Relaxed surfaces of Al3Ag5 (Amm2)

Miller indices refer to the conventional cell with roughly a = 4.6 Å, b = 5.8 Å, c = 10.0 Å. A slab's termination, or an adsorbate's site, needn't be the most stable one. Unless it was free, the lattice is the bulk crystal's, which may come from another functional.

A (001) slab (15 Ag and 9 Al atoms), relaxed in r2SCAN with the first 8 atoms held:
24
Lattice="4.5584 0 0 0 5.8299 0 0 0 27.4925" pbc="T T F"
Ag 0 1.476 12.152
Ag 0 4.354 12.152
Al 2.279 2.915 12.819
Al 2.279 0 12.908
Ag 0 0 14.558
Al 0 2.915 14.628
Ag 2.279 1.499 15.341
Ag 2.279 4.33 15.341
Ag 0 1.436 7.321
Ag 0 4.394 7.321
Al 2.279 0 7.801
Al 2.279 2.915 7.838
Al 0 0 9.733
Ag 0 2.915 9.677
Ag 2.279 1.413 10.357
Ag 2.279 4.417 10.357
Ag 0 1.444 17.113
Ag 0 4.386 17.113
Al 2.279 0 17.687
Al 2.279 2.915 17.839
Al 0 0 19.638
Ag 0 2.915 19.589
Ag 2.279 1.4 20.087
Ag 2.279 4.43 20.087

A (100) slab (15 Ag and 9 Al atoms), relaxed in r2SCAN with the first 8 atoms held:
24
Lattice="5.7458 0 0 -2.7883 5.024 0 0 0 25.7959" pbc="T T F"
Ag -1.348 2.463 11.758
Ag 1.474 2.515 11.758
Al -2.732 4.991 11.758
Ag 0.15 5.007 11.758
Ag 1.389 0.825 14.038
Al 4.243 0.885 14.038
Al 0.053 3.351 14.038
Ag 2.91 3.409 14.038
Ag 1.523 2.486 7.091
Al -2.734 4.992 7.083
Ag -1.333 2.472 7.173
Ag 0.15 4.99 7.173
Al 4.272 0.868 9.428
Al 0.056 3.349 9.417
Ag 1.384 0.83 9.469
Ag 2.904 3.411 9.469
Ag -1.329 2.455 16.302
Ag 0.166 4.995 16.302
Ag 1.499 2.5 16.371
Al -2.708 4.977 16.416
Ag 1.463 0.815 18.726
Al 4.317 0.841 18.682
Al 0.076 3.338 18.665
Ag 2.955 3.349 18.726

A (011) slab (15 Ag and 9 Al atoms), relaxed in r2SCAN with the first 8 atoms held:
24
Lattice="4.5584 0 0 0 5.7458 0 0 0 27.8931" pbc="T T F"
Al 2.279 1.286 12.224
Ag 2.279 4.177 12.284
Al 0 2.845 13.142
Ag 0 5.726 13.126
Ag 2.279 2.741 14.723
Al 2.279 5.63 14.781
Ag 0 1.305 15.618
Ag 0 4.229 15.669
Ag 2.279 1.387 7.356
Al 2.279 4.309 7.4
Ag 0 2.976 7.926
Al 0 0.089 7.991
Al 2.279 2.83 9.79
Ag 2.279 5.731 9.819
Ag 0 4.27 10.516
Ag 0 1.471 10.634
Ag 2.279 1.213 17.326
Al 2.279 4.059 17.286
Ag 0 2.767 18.07
Al 0 5.623 18.182
Ag 2.279 5.481 19.769
Al 2.279 2.643 19.999
Ag 0 1.247 20.515
Ag 0 4.069 20.563

A (122) slab (25 Ag and 15 Al atoms), relaxed in r2SCAN with the first 8 atoms held:
40
Lattice="5.7458 0 0 2.7883 10.4094 0 0 0 23.58" pbc="T T F"
Ag 2.808 3.984 11.617
Al 5.689 3.976 11.632
Ag 4.272 9.198 11.6
Ag 7.094 9.174 11.645
Ag 5.793 1.217 11.916
Al 7.249 6.415 11.928
Al 2.904 1.189 11.967
Ag 4.357 6.387 11.98
Ag 4.202 1.252 7.211
Ag 5.697 6.371 7.204
Ag 1.287 1.131 7.324
Al 2.773 6.418 7.285
Ag 2.701 3.677 7.437
Al 5.65 3.55 7.516
Al 4.299 8.758 7.497
Ag 7.201 8.783 7.528
Ag 4.262 5.17 9.326
Ag 5.62 10.334 9.393
Al 8.468 10.361 9.387
Ag 7.081 5.164 9.48
Al 1.467 2.398 9.739
Al 5.689 7.572 9.746
Ag 4.32 2.368 9.804
Ag 2.84 7.609 9.791
Ag 1.454 2.804 13.796
Ag 4.297 2.791 13.768
Ag 2.822 7.986 13.759
Al 5.696 8.009 13.898
Al 4.494 0.025 14.14
Ag 5.826 5.253 14.132
Ag 1.575 0.008 14.202
Al 2.931 5.189 14.275
Al 2.91 1.687 16.005
Ag 7.251 6.861 16.04
Ag 5.704 1.513 16.101
Ag 4.366 6.792 16.069
Al 4.505 3.99 16.3
Al 3.02 9.119 16.319
Ag 5.944 9.381 16.328
Ag 1.567 3.983 16.382
